Relaxed surfaces of SrY2Zr6N9 (C2/m)

Miller indices refer to the conventional cell with roughly a = 17.2 Å, b = 3.3 Å, c = 10.1 Å, beta = 124.8°. A slab's termination, or an adsorbate's site, needn't be the most stable one. Unless it was free, the lattice is the bulk crystal's, which may come from another functional.

A (100) slab with N3SrZr2 beyond the crystal's formula (N21Sr3Y4Zr14), relaxed in r2SCAN:
42
Lattice="3.3033 0 0 0 10.0553 0 0 0 29.7247" pbc="T T F"
Sr 1.652 5.18 7.503
N 0 3.157 7.778
N 0 0.118 7.872
N 0 7.128 7.893
Zr 1.652 1.742 7.956
Zr 1.652 8.569 8.026
N 1.652 1.754 10.085
Y 0 3.575 10.14
Zr 0 0.108 10.199
N 1.652 5.301 10.187
Zr 0 6.873 10.179
N 1.652 8.533 10.155
N 0 0.077 12.401
Y 1.652 1.877 12.501
Zr 1.652 5.254 12.525
N 0 6.871 12.517
Zr 1.652 8.501 12.454
N 0 3.642 12.581
Zr 0 6.877 14.832
N 1.652 8.328 14.769
Sr 0 0.222 14.862
Zr 0 3.622 14.892
N 1.652 5.25 14.862
N 1.652 2.172 14.956
N 0 6.857 17.144
N 0 3.628 17.208
Zr 1.652 5.246 17.199
Y 1.652 8.623 17.224
N 0 0.367 17.323
Zr 1.652 1.998 17.271
Zr 0 0.336 19.526
Zr 0 3.626 19.546
N 1.652 5.199 19.538
N 1.652 1.966 19.57
Y 0 6.924 19.585
N 1.652 8.745 19.64
Zr 1.652 1.93 21.699
N 0 3.371 21.831
Zr 1.652 8.757 21.769
N 0 0.326 21.853
N 0 7.342 21.946
Sr 1.652 5.32 22.222
